Relaxed surfaces of CuGa (Pnma)

Miller indices refer to the conventional cell with roughly a = 5.5 Å, b = 4.1 Å, c = 5.0 Å. A slab's termination, or an adsorbate's site, needn't be the most stable one. Unless it was free, the lattice is the bulk crystal's, which may come from another functional.

A (100) slab (8 Cu and 8 Ga atoms), relaxed in RPBE:
16
Lattice="4.1369 0 0 0 5.2916 0 0 0 23.9345" pbc="T T F"
Ga 3.103 1.94 7.244
Cu 3.103 4.568 7.82
Cu 1.034 0.737 8.236
Ga 1.034 3.348 8.447
Ga 3.103 0.676 9.945
Cu 3.103 3.379 10.345
Cu 1.034 1.923 10.763
Ga 1.034 4.597 11.339
Ga 3.103 1.951 12.596
Cu 3.103 4.569 13.171
Cu 1.034 0.734 13.589
Ga 1.034 3.322 13.99
Ga 3.103 0.702 15.487
Cu 3.103 3.383 15.699
Cu 1.034 1.922 16.114
Ga 1.034 4.586 16.69
